Relaxed surfaces of Ba2HfO4 (I4/mmm)

Miller indices refer to the conventional cell with roughly a = 4.2 Å, c = 13.3 Å. A slab's termination, or an adsorbate's site, needn't be the most stable one. Unless it was free, the lattice is the bulk crystal's, which may come from another functional.

A (001) slab (4 Ba, 2 Hf and 8 O atoms), relaxed in PBEsol:
14
Lattice="4.1464 0 0 0 4.1464 0 0 0 26.6666" pbc="T T F"
O 0 0 7.928
Ba 2.073 2.073 8.048
Hf 0 0 9.978
O 2.073 0 9.985
O 0 2.073 9.985
Ba 2.073 2.073 11.976
O 0 0 12.103
O 2.073 2.073 14.564
Ba 0 0 14.691
O 2.073 0 16.682
O 0 2.073 16.682
Hf 2.073 2.073 16.688
Ba 0 0 18.619
O 2.073 2.073 18.738
